Relaxed structures from a DFT study of these cases:
- a Ga vacancy near the interface of amorphous Al2O3 on amorphous InGa3Zn2O8
- a Ga vacancy with added 3 H near the interface of amorphous Al2O3 on amorphous InGa3Zn2O8

They can include metastable forms and reference structures, such as a clean host or a free molecule. Learned potentials proposed many of the starting structures, and made any amorphous part.

A periodic cell (Al52Ga29H3In10O158Zn20, charge +2), relaxed in r2SCAN:
272
Lattice="11 0 0 0 11 0 0 0 25.3497" pbc="T T T"
Ga 8.416 3.817 0.177
O 7.866 9.338 0.276
O 0.342 9.862 0.309
In 2.576 3.859 0.403
Zn 7.558 0.32 0.699
Zn 3.659 0.627 0.724
O 5.622 7.132 0.765
Ga 9.619 9.06 0.914
Ga 5.669 5.217 1
O 8.953 5.385 1.12
Ga 3.483 7.296 1.127
O 5.865 3.2 1.22
In 10.98 6.146 1.212
O 1.549 7.664 1.254
O 3.748 5.345 1.404
O 9.091 2.696 1.511
O 0.445 0.977 1.743
O 3.053 2.291 1.718
Zn 0.046 2.869 1.651
O 3.358 10.079 1.837
Zn 1.512 9.623 1.921
O 9.014 10.501 2.142
O 6.331 0.4 2.227
O 9.874 7.746 2.311
O 0.769 4.5 2.377
Ga 6.043 2.136 2.664
Zn 8.306 6.364 2.684
O 6.003 5.45 2.916
O 3.96 7.762 2.92
Ga 10.349 0.339 3.077
Zn 8.833 3.478 3.175
O 7.272 7.91 3.229
Zn 4.265 4.653 3.357
In 7.297 9.955 3.43
Ga 2.835 2.024 3.505
Ga 5.637 7.204 3.528
O 0.404 9.797 3.6
Ga 3.889 9.857 3.579
O 4.656 2.698 3.867
Ga 10.694 8.052 3.948
O 1.013 6.785 4.005
O 7.268 2.491 4.052
Ga 1.189 4.895 4.141
O 9.016 5.116 4.079
O 2.899 0.381 4.21
O 9.96 1.772 4.209
O 5.481 9.824 4.494
O 1.695 2.98 4.559
Zn 2.825 7.208 4.618
O 3.079 5.221 4.794
O 8.563 10.621 4.98
Zn 1.606 10.353 5.141
O 3.064 9.014 5.218
Ga 8.302 1.437 5.266
O 5.136 7.257 5.337
Ga 5.63 2.636 5.514
O 9.878 7.888 5.567
Zn 10.924 2.701 5.669
O 0.456 4.681 5.901
In 8.228 4.71 5.903
O 6.217 4.309 5.973
Ga 4.825 8.991 6.155
O 6.7 1.31 6.344
Zn 4.986 5.736 6.409
O 8.96 2.751 6.507
O 4.066 2.617 6.602
In 2.417 3.944 6.613
Zn 10.639 6.326 6.622
In 8.934 9.409 6.641
O 0.386 10.284 6.581
O 6.841 9.103 7.101
O 1.333 7.098 7.231
O 4.608 10.71 7.209
O 0.966 2.377 7.342
O 8.947 5.775 7.492
Ga 0.767 8.753 7.627
Ga 6.475 10.853 7.747
Zn 1.353 0.495 7.781
O 3.77 5.156 7.882
H 7.139 6.001 7.868
O 4.205 8.259 7.946
Ga 4.352 1.537 8.002
O 6.191 6.217 7.997
O 8.453 0.091 8.153
O 10.034 8.711 8.343
In 7.867 2.356 8.38
Zn 2.819 6.822 8.505
O 6.01 1.427 8.841
O 1.86 9.618 8.781
O 3.002 0.809 8.932
Ga 3.789 9.901 8.884
Ga 0.198 2.701 9.038
In 6.223 8.057 8.993
Ga 5.31 4.819 9.132
O 7.016 4.085 9.213
Zn 8.776 5.123 9.346
O 0.04 0.837 9.539
O 9.509 3.22 9.477
O 5.724 10.002 9.539
O 1.431 3.903 9.613
O 4.334 3.207 9.812
Ga 9.398 10.967 9.803
Ga 9.623 7.944 9.939
O 7.865 7.406 10.068
H 4.968 2.649 10.295
O 2.033 6.96 10.309
Zn 1.652 10.852 10.345
O 4.848 7.249 10.443
O 10.085 6.233 10.461
O 8.148 1.075 10.637
Zn 6.298 0.42 10.715
O 5.037 5.822 10.735
Ga 2.693 3.162 10.764
O 3.3 9.742 10.927
O 9.862 9.541 10.954
In 0.877 5.421 11.254
Ga 3.214 7.925 11.31
O 2.127 1.513 11.37
In 9.087 2.613 11.719
Zn 8.306 6.477 11.804
O 5.1 1.221 11.986
O 2.642 4.445 12.022
O 10.95 3.43 12.085
O 8.165 4.636 12.132
Zn 3.526 0.17 12.343
H 6.263 4.306 12.304
Ga 0.909 1.505 12.796
Zn 4.109 5.384 12.754
O 3.71 7.318 12.92
O 8.479 8.014 12.948
Ga 9.987 9.217 12.874
O 10.111 1.014 12.977
O 5.584 4.048 12.964
O 0.547 8.369 13.11
Ga 5.896 2.197 13.298
O 0.4 5.68 13.326
O 1.9 10.969 13.378
O 7.703 2.466 13.466
Al 8.102 4.197 13.84
O 6.659 10.307 13.786
Al 0.231 4.032 13.869
O 1.326 2.668 14.082
Ga 7.235 8.645 14.131
Al 0.623 7.103 14.306
O 9.623 3.852 14.621
O 9.679 9.988 14.567
O 7.564 5.635 14.724
Al 3.753 7.524 14.673
Ga 9.603 0.859 14.809
O 4.25 5.745 14.95
O 5.47 1.625 15.018
O 5.82 7.66 14.97
O 3.397 9.288 15.041
Al 2.032 10.462 15.043
O 2.118 6.819 15.183
Al 6.454 0.13 15.301
Al 5.915 5.824 15.528
O 10.297 7.282 15.512
O 3.24 3.472 15.631
Al 1.643 2.525 15.837
Al 2.614 5.153 15.788
O 8.069 0.543 15.907
O 0.84 4.29 15.867
Al 8.689 6.552 15.898
O 8.127 8.339 15.919
O 2.407 0.909 16
O 0.767 9.678 16.033
O 10.644 1.841 16.064
Al 10.051 9.001 16.055
Al 4.753 2.837 16.175
Al 9.969 3.57 16.425
O 5.926 4.178 16.371
O 5.771 9.935 16.41
Al 4.123 9.447 16.646
Al 6.428 8.249 16.774
O 9.081 5.155 16.922
O 8.215 2.889 17.038
O 6.879 6.422 17.068
O 4.354 7.761 17.095
Al 7.411 4.411 17.356
Al 8.093 1.244 17.545
O 2.724 5.388 17.552
O 4.474 1.976 17.653
Al 1.305 9.661 17.748
O 3.044 10.218 17.681
O 1.712 2.568 17.774
Al 2.845 1.045 17.911
O 10.282 9.128 18.04
Al 3.069 7.034 18.137
O 10.487 3.489 18.221
O 1.569 7.99 18.193
O 6.66 0.612 18.34
Al 1.377 4.367 18.314
O 6.957 8.574 18.431
O 9.492 0.81 18.521
Al 0.075 1.803 18.502
O 1.037 0.211 18.581
O 0.281 5.744 18.571
Al 9.619 5.072 18.925
Al 7.395 6.872 18.919
Al 10.928 7.443 18.916
O 9.147 6.898 18.99
O 7.615 4.846 19.06
Al 5.282 1.584 19.216
Al 6.517 10.09 19.404
Al 9.588 10.235 19.358
O 3.56 0.963 19.668
O 4.892 9.372 19.729
O 3.602 6.832 19.786
O 2.054 4.252 20.041
O 6.108 2.953 20.117
O 6.104 6.488 20.08
O 0.625 1.897 20.237
O 8.096 10.028 20.247
Al 1.121 0.155 20.483
Al 6.282 4.742 20.517
O 5.883 0.503 20.642
O 0.327 7.52 20.648
O 2.258 9.757 20.606
O 9.899 4.74 20.657
Al 5.05 7.85 20.697
Al 3.924 10.507 20.692
Al 3.077 5.515 20.811
O 10.586 10.305 20.778
Al 1.462 3.04 21.219
O 4.51 4.633 21.393
Al 6.702 1.873 21.478
Al 0.168 5.848 21.516
Al 1.874 8.155 21.537
O 6.389 8.549 21.713
O 1.921 6.251 21.915
O 3.717 8.176 21.937
Al 7.748 9.549 21.928
O 8.386 2.333 21.974
O 7.326 4.886 22.025
Al 9.016 4.212 22.133
O 1.147 0.399 22.292
O 2.822 2.459 22.267
O 0.546 3.984 22.361
O 4.065 10.939 22.498
Al 10.777 10.155 22.603
Al 4.261 3.419 22.664
O 9.248 9.04 22.743
O 9.919 6.029 22.771
O 7.251 0.059 22.907
O 5.75 2.48 22.851
Al 2.624 0.824 23.058
O 0.974 8.811 23.062
Al 6.704 5.754 23.449
Al 8.577 1.327 23.456
O 5.125 6.364 23.488
Al 4.315 7.875 23.538
Al 9.363 7.454 23.562
Al 5.512 10.778 23.555
O 10.085 0.456 23.901
O 9.4 3.744 23.92
Al 0.163 3.953 24.042
O 7.699 7.091 24.082
O 5.458 9.128 24.216
O 4.162 3.515 24.437
O 2.235 0.524 24.723
O 3.009 7.931 24.728
Al 5.812 2.605 24.761
O 6.745 4.549 24.818
Al 1.19 8.348 24.806
O 5.231 0.865 24.931
O 7.626 1.921 24.852
O 1.042 5.143 25.004
O 10.389 7.675 25.003
O 0.662 2.584 25.062
Al 6.663 8.16 25.091
Al 0.514 0.722 25.225

A periodic cell (Al52Ga29H3In10O158Zn20, charge +3, net moment 1 μB), relaxed in r2SCAN:
272
Lattice="11 0 0 0 11 0 0 0 25.3497" pbc="T T T"
Ga 8.39 3.812 0.147
O 7.832 9.352 0.238
O 0.333 9.866 0.269
In 2.546 3.845 0.374
Zn 7.498 0.327 0.671
Zn 3.654 0.599 0.704
O 5.59 7.143 0.676
Ga 9.599 9.085 0.856
Ga 5.656 5.228 0.964
O 8.951 5.388 1.06
Ga 3.509 7.308 1.062
O 5.845 3.194 1.2
In 10.97 6.17 1.161
O 1.558 7.665 1.21
O 3.739 5.349 1.313
O 9.056 2.702 1.488
Zn 10.997 2.843 1.606
O 0.441 0.968 1.717
O 3.064 2.272 1.685
O 3.372 9.983 1.736
Zn 1.499 9.627 1.88
O 9.002 10.515 2.086
O 6.309 0.399 2.238
O 9.845 7.774 2.247
O 0.735 4.473 2.277
Zn 8.296 6.355 2.616
Ga 6.044 2.15 2.659
O 5.983 5.429 2.876
O 3.997 7.705 2.889
Ga 10.328 0.343 3.05
Zn 8.814 3.53 3.135
Zn 4.237 4.608 3.232
O 7.271 7.862 3.203
In 7.303 9.911 3.363
Ga 2.838 1.946 3.459
Ga 3.92 9.747 3.474
Ga 5.656 7.149 3.612
O 0.399 9.811 3.556
O 4.633 2.679 3.867
O 0.888 6.778 3.94
Ga 10.629 8.098 3.893
O 7.273 2.567 4.002
Ga 1.079 4.877 4.022
O 2.975 0.279 4.116
O 8.962 5.155 4.066
O 9.941 1.787 4.164
Zn 2.751 7.121 4.404
O 5.492 9.605 4.404
O 1.653 2.851 4.51
O 2.942 5.168 4.52
O 8.582 10.611 4.889
O 3.034 8.86 5.144
Zn 1.663 10.284 5.065
Ga 8.279 1.439 5.16
O 5.211 7.084 5.435
Ga 5.552 2.575 5.53
O 9.896 7.987 5.555
Zn 10.859 2.688 5.673
O 0.371 4.652 5.75
In 8.165 4.721 5.89
O 6.63 1.158 6.082
Ga 4.77 8.839 6.065
O 6.225 4.16 6.17
In 2.42 3.855 6.318
O 8.901 2.725 6.467
Zn 10.618 6.325 6.454
O 4.042 2.485 6.644
In 8.887 9.457 6.607
O 0.515 10.418 6.555
Zn 5.108 5.642 6.714
O 4.542 10.483 7.022
O 6.87 9.096 7.166
O 1.028 2.441 7.323
O 8.983 5.82 7.396
O 1.077 7.188 7.377
Ga 6.326 10.895 7.439
Zn 1.629 0.597 7.622
O 3.427 5.113 7.554
Ga 0.714 8.914 7.64
Zn 2.821 6.83 7.904
O 8.521 0.158 8.025
O 4.22 8.121 7.959
Ga 4.395 2.043 8.366
In 8.03 2.257 8.39
O 9.996 8.964 8.409
O 5.948 5.987 8.46
O 6.079 1.347 8.682
O 1.975 9.625 8.74
Ga 3.84 9.892 8.702
O 3.139 0.845 8.911
In 6.195 7.978 8.95
Ga 0.352 2.689 9.029
Zn 8.794 5.168 9.165
O 9.696 3.294 9.393
O 0.14 0.852 9.492
O 7.319 3.857 9.626
Ga 5.702 4.657 9.623
O 5.498 9.87 9.646
Ga 9.514 10.923 9.652
O 4.393 3.336 9.756
O 1.503 3.881 9.861
Ga 9.562 8.013 9.918
O 7.818 7.528 10.154
Zn 1.724 10.948 10.255
O 10.043 6.283 10.37
O 8.213 1.058 10.491
Zn 6.277 0.42 10.551
Ga 2.893 3.085 10.791
H 2.871 6.464 10.858
O 1.988 6.852 10.905
O 9.966 9.559 10.924
O 5.276 6.985 11.126
O 2.949 9.761 11.194
In 0.563 5.199 11.254
O 5.199 5.67 11.306
O 2.224 1.519 11.437
In 8.941 2.766 11.49
Zn 8.356 6.538 11.86
O 5.253 1.107 12.054
Ga 2.19 8.386 12.061
O 10.81 3.363 12.166
O 8.281 4.693 12.184
Zn 3.622 0.17 12.411
O 2.961 4.111 12.362
H 4.421 7.717 12.504
O 10.271 0.608 12.838
Ga 0.943 1.375 12.818
Ga 10.046 9.565 12.843
H 2.454 3.567 13.046
O 8.607 8.115 12.958
O 3.635 7.712 13.079
O 0.629 8.4 13.069
Zn 4.529 4.766 13.27
O 0.422 5.642 13.298
Ga 6.184 1.883 13.417
O 8.064 2.147 13.504
O 6.082 3.744 13.544
O 1.993 10.952 13.493
Al 7.858 4.171 13.821
Al 0.075 4.019 13.949
O 6.668 10.313 13.939
O 1.364 2.726 13.959
Ga 7.359 8.673 14.177
Al 0.631 7.063 14.298
O 9.605 10.002 14.616
Ga 9.371 0.932 14.651
O 9.454 4.033 14.67
O 7.529 5.723 14.741
O 4.304 5.788 14.913
Al 3.828 7.61 14.928
O 5.499 1.525 15.136
O 2.143 6.827 15.125
O 5.866 7.721 15.053
O 3.464 9.38 15.186
Al 2.093 10.506 15.174
Al 6.418 0.049 15.499
O 3.254 3.503 15.533
O 10.347 7.299 15.465
Al 5.941 5.881 15.623
O 0.833 4.327 15.725
O 10.537 1.939 15.813
Al 1.592 2.577 15.783
Al 2.566 5.156 15.756
Al 8.786 6.491 15.802
O 8.044 0.495 16.006
O 2.362 1.004 16.034
O 8.21 8.28 15.981
O 0.766 9.684 16.044
Al 10.052 9.03 16.074
Al 4.758 2.839 16.16
Al 9.785 3.538 16.421
O 5.864 4.223 16.443
O 5.781 9.853 16.598
Al 6.59 8.257 16.837
Al 4.127 9.42 16.847
O 8.115 2.906 17.046
O 9.015 5.187 16.97
O 4.126 7.664 16.971
O 6.773 6.437 17.184
Al 7.339 4.449 17.418
O 2.635 5.354 17.512
Al 8.03 1.262 17.597
O 4.41 2.027 17.662
O 1.632 2.622 17.744
O 2.957 10.274 17.687
Al 1.241 9.683 17.782
Al 2.786 1.106 17.914
O 10.249 9.158 18.043
Al 2.935 6.988 18.121
O 10.418 3.498 18.179
O 1.494 8.003 18.213
Al 1.325 4.374 18.34
O 6.604 0.621 18.38
O 9.478 0.878 18.511
O 6.982 8.561 18.526
O 0.975 0.256 18.584
Al 0.035 1.851 18.559
O 0.24 5.755 18.562
Al 9.583 5.082 18.943
Al 7.37 6.854 19
Al 10.872 7.451 18.956
O 7.592 4.842 19.117
O 9.12 6.897 19.064
Al 5.228 1.586 19.215
Al 9.587 10.303 19.343
Al 6.473 10.047 19.516
O 4.769 9.377 19.564
O 3.481 0.998 19.668
O 3.568 6.806 19.73
O 2.032 4.268 20.038
O 6.085 2.917 20.13
O 6.056 6.47 20.13
O 8.111 10.195 20.241
O 0.598 1.933 20.259
Al 1.111 0.182 20.483
Al 6.238 4.71 20.541
O 5.767 0.467 20.647
Al 4.984 7.869 20.588
O 2.222 9.768 20.582
O 9.907 4.712 20.655
O 0.302 7.506 20.671
Al 3.895 10.517 20.659
Al 3.07 5.52 20.814
O 10.585 10.314 20.763
Al 1.466 3.055 21.229
O 4.482 4.602 21.378
O 6.367 8.748 21.419
Al 6.68 1.808 21.481
Al 0.172 5.826 21.541
Al 1.846 8.171 21.52
O 8.367 2.334 21.929
O 1.929 6.274 21.915
O 3.712 8.201 21.865
Al 7.76 9.624 21.886
O 7.307 4.868 22.019
Al 8.982 4.183 22.101
O 1.122 0.418 22.286
O 2.809 2.451 22.26
O 0.573 4.02 22.36
O 4.022 10.928 22.484
Al 10.759 10.172 22.587
Al 4.249 3.397 22.655
O 9.223 9.052 22.711
O 5.729 2.449 22.844
O 9.899 6.006 22.774
O 7.229 0.118 22.852
O 0.958 8.83 23.036
Al 2.603 0.822 23.051
Al 8.59 1.395 23.447
Al 6.687 5.753 23.424
O 5.12 6.384 23.375
Al 9.351 7.458 23.521
Al 4.292 7.879 23.472
Al 5.49 10.799 23.505
O 10.065 0.466 23.884
O 9.383 3.676 23.879
Al 0.141 3.959 24.025
O 7.674 7.115 24.01
O 5.483 9.119 24.084
O 4.147 3.496 24.422
O 2.226 0.522 24.713
O 3.002 7.947 24.667
O 7.599 1.935 24.834
Al 5.784 2.588 24.756
O 6.728 4.568 24.798
Al 1.186 8.359 24.773
O 5.237 0.833 24.924
O 0.655 2.583 25.029
O 1.024 5.151 24.968
O 10.375 7.692 24.958
Al 6.647 8.174 25.031
Al 0.505 0.721 25.202

A periodic cell (Al52Ga29H3In10O158Zn20, charge +2), relaxed in r2SCAN:
272
Lattice="11 0 0 0 11 0 0 0 25.3497" pbc="T T T"
Ga 8.382 3.822 0.162
O 7.824 9.367 0.263
O 0.327 9.884 0.28
In 2.557 3.891 0.436
Zn 7.296 0.288 0.559
Zn 3.649 0.604 0.693
O 5.629 7.17 0.732
Ga 9.6 9.093 0.886
Ga 5.58 5.222 1.037
O 8.967 5.399 1.036
Ga 3.506 7.327 1.043
O 5.836 3.184 1.241
O 3.721 5.444 1.183
In 10.983 6.173 1.156
O 1.553 7.682 1.194
O 9.095 2.703 1.469
Zn 0.023 2.85 1.598
O 0.465 0.974 1.744
O 3.065 2.251 1.672
O 3.382 9.996 1.736
Zn 1.514 9.623 1.883
O 9.053 10.48 2.143
O 6.287 0.354 2.233
O 0.801 4.469 2.258
O 9.873 7.753 2.259
Zn 8.3 6.313 2.617
Ga 6.046 2.104 2.675
O 6.012 5.478 2.909
O 3.996 7.732 2.885
Ga 10.375 0.327 3.082
Zn 8.854 3.422 3.161
O 7.336 7.851 3.236
In 7.356 9.906 3.342
Ga 2.842 1.948 3.441
Ga 3.943 9.741 3.473
Ga 5.671 7.242 3.595
O 0.447 9.787 3.581
O 4.652 2.55 3.931
O 0.949 6.751 3.923
Ga 10.676 8.066 3.901
O 7.312 2.463 3.989
Zn 4.73 4.579 3.981
Ga 1.18 4.846 4.007
O 8.931 5.08 4.046
O 3.015 0.28 4.123
O 9.941 1.733 4.229
Zn 2.802 7.107 4.418
O 5.535 9.54 4.376
O 1.677 2.861 4.51
O 3.016 5.154 4.608
O 8.547 10.555 4.961
Zn 1.734 10.247 5.073
Ga 8.24 1.369 5.22
O 3.1 8.838 5.176
O 5.236 7.046 5.44
Ga 5.424 2.371 5.646
O 9.932 7.972 5.563
Zn 10.805 2.732 5.683
O 0.379 4.653 5.721
O 5.959 4.184 5.789
In 7.994 4.655 5.802
Ga 4.87 8.82 6.093
O 6.595 1.087 6.186
In 2.372 3.867 6.378
O 8.795 2.718 6.481
Zn 10.551 6.269 6.472
In 8.755 9.306 6.624
O 0.624 10.44 6.575
O 3.945 2.428 6.755
Zn 5.086 5.656 6.807
O 4.528 10.427 7.066
O 6.761 8.978 7.178
O 0.963 2.474 7.338
O 8.844 5.761 7.271
O 1.031 7.174 7.366
Zn 1.652 0.672 7.575
O 3.408 5.095 7.609
Ga 0.693 8.92 7.625
Ga 6.308 10.805 7.643
Zn 2.77 6.809 7.914
O 8.37 0.081 8.067
O 4.211 8.046 8.056
In 7.988 2.24 8.433
O 9.973 8.998 8.386
Ga 4.327 2.016 8.489
O 5.982 5.866 8.51
O 6.027 1.383 8.75
Ga 3.784 9.819 8.728
O 3.081 0.741 8.905
O 1.93 9.417 8.879
Ga 0.291 2.686 9.065
Zn 8.645 5.289 9.12
In 6.097 7.869 9.111
O 9.633 3.312 9.339
O 0.092 0.827 9.461
O 5.564 9.909 9.574
O 7.28 3.835 9.741
Ga 9.466 10.893 9.654
O 4.32 3.31 9.835
Ga 5.639 4.653 9.816
O 1.441 3.89 9.871
Ga 9.635 7.964 9.903
O 10.226 6.248 9.984
H 1.556 7.409 10.028
O 7.916 7.387 9.964
Zn 1.677 10.92 10.242
O 8.207 1.078 10.501
Zn 6.28 0.445 10.612
Ga 2.806 3.15 10.861
O 1.851 6.993 10.852
O 9.932 9.524 10.916
In 0.488 5.253 11.23
O 2.983 9.809 11.204
O 5.07 5.626 11.333
O 2.151 1.533 11.411
In 8.808 2.933 11.408
O 5.707 6.964 11.394
Zn 7.725 6.671 11.835
O 5.238 1.151 12.074
O 10.71 3.414 12.142
Ga 2.226 8.41 12.057
O 8.242 4.852 12.195
Zn 3.601 0.226 12.415
O 2.921 4.12 12.433
H 4.455 7.59 12.415
Ga 0.893 1.371 12.804
Ga 10.003 9.548 12.843
O 10.246 0.568 12.853
O 8.489 8.155 12.912
O 3.67 7.689 13.016
H 2.446 3.573 13.124
Zn 4.562 4.907 13.134
O 0.638 8.452 13.089
O 0.422 5.669 13.277
Ga 6.162 1.951 13.434
O 8.045 2.199 13.471
O 1.982 10.986 13.488
O 6.059 3.797 13.583
Al 7.831 4.242 13.805
Al 0.024 4.048 13.912
O 6.609 10.348 13.948
O 1.277 2.726 13.95
Ga 7.32 8.718 14.192
Al 0.617 7.091 14.279
Ga 9.33 0.949 14.621
O 9.532 9.995 14.617
O 9.419 4.096 14.668
O 7.482 5.756 14.764
O 4.276 5.791 14.89
Al 3.818 7.612 14.868
O 5.46 1.558 15.141
O 2.128 6.849 15.106
O 5.826 7.743 15.067
O 3.422 9.378 15.155
Al 2.054 10.517 15.158
O 10.321 7.319 15.44
Al 6.373 0.083 15.504
O 3.197 3.506 15.537
Al 5.893 5.889 15.632
O 0.791 4.347 15.716
Al 2.542 5.172 15.731
O 10.481 1.961 15.809
Al 1.539 2.592 15.77
Al 8.768 6.504 15.78
O 8.004 0.533 15.991
O 2.31 1.014 16.03
O 8.173 8.28 15.995
O 0.726 9.702 16.035
Al 10.013 9.04 16.067
Al 4.712 2.869 16.156
Al 9.757 3.574 16.41
O 5.815 4.244 16.47
O 5.744 9.877 16.601
Al 6.539 8.262 16.839
Al 4.087 9.426 16.81
O 8.084 2.945 17.046
O 8.985 5.223 16.978
O 4.109 7.682 16.979
O 6.716 6.446 17.209
Al 7.303 4.485 17.423
O 2.603 5.376 17.495
Al 8.008 1.296 17.582
O 4.375 2.044 17.658
O 1.596 2.636 17.74
O 2.931 10.285 17.67
Al 1.212 9.697 17.77
Al 2.755 1.12 17.901
O 10.221 9.173 18.042
Al 2.913 7.004 18.116
O 10.388 3.521 18.175
O 1.469 8.021 18.213
Al 1.298 4.395 18.327
O 6.581 0.653 18.371
O 9.449 0.897 18.504
O 6.95 8.582 18.524
O 0.949 0.269 18.58
Al 0.008 1.871 18.55
O 0.213 5.776 18.563
Al 9.554 5.104 18.943
Al 7.342 6.875 19.001
Al 10.846 7.47 18.96
O 7.571 4.862 19.128
O 9.093 6.921 19.077
Al 5.199 1.614 19.212
Al 9.559 10.322 19.338
Al 6.449 10.083 19.491
O 4.754 9.398 19.58
O 3.454 1.011 19.662
O 3.546 6.819 19.729
O 2.014 4.285 20.029
O 6.056 2.941 20.137
O 6.038 6.491 20.145
O 8.08 10.204 20.234
O 0.573 1.949 20.251
Al 1.087 0.196 20.477
O 5.746 0.491 20.64
Al 6.219 4.732 20.559
Al 4.97 7.891 20.598
O 2.201 9.784 20.583
O 9.886 4.734 20.656
O 0.28 7.524 20.674
Al 3.872 10.537 20.656
Al 3.05 5.536 20.814
O 10.557 10.335 20.759
Al 1.447 3.07 21.218
O 4.458 4.623 21.399
Al 6.664 1.825 21.485
Al 0.15 5.841 21.544
Al 1.826 8.186 21.524
O 6.34 8.758 21.458
O 8.351 2.361 21.919
O 1.905 6.288 21.914
O 3.691 8.211 21.869
Al 7.74 9.642 21.884
O 7.283 4.886 22.044
Al 8.965 4.213 22.107
O 2.79 2.463 22.249
O 1.102 0.435 22.277
O 0.554 4.029 22.356
O 4.006 10.946 22.484
Al 10.734 10.193 22.588
Al 4.226 3.404 22.669
O 9.202 9.064 22.709
O 7.218 0.145 22.843
O 5.71 2.46 22.848
O 9.873 6.013 22.779
Al 2.581 0.838 23.046
O 0.935 8.85 23.033
O 5.104 6.408 23.41
Al 8.604 1.457 23.456
Al 6.663 5.757 23.465
Al 9.335 7.472 23.529
Al 4.287 7.909 23.475
Al 5.485 10.808 23.483
O 10.055 0.483 23.88
O 9.374 3.653 23.875
Al 0.14 3.94 24.027
O 7.666 7.12 24.026
O 5.487 9.138 24.096
O 4.121 3.46 24.436
O 2.221 0.512 24.704
O 2.996 8.015 24.66
O 7.584 1.963 24.835
Al 5.779 2.624 24.769
O 6.694 4.563 24.833
Al 1.177 8.389 24.772
O 5.278 0.822 24.938
O 0.653 2.57 25.027
O 1.006 5.144 24.961
O 10.362 7.716 24.96
Al 6.644 8.178 25.049
Al 0.504 0.724 25.214
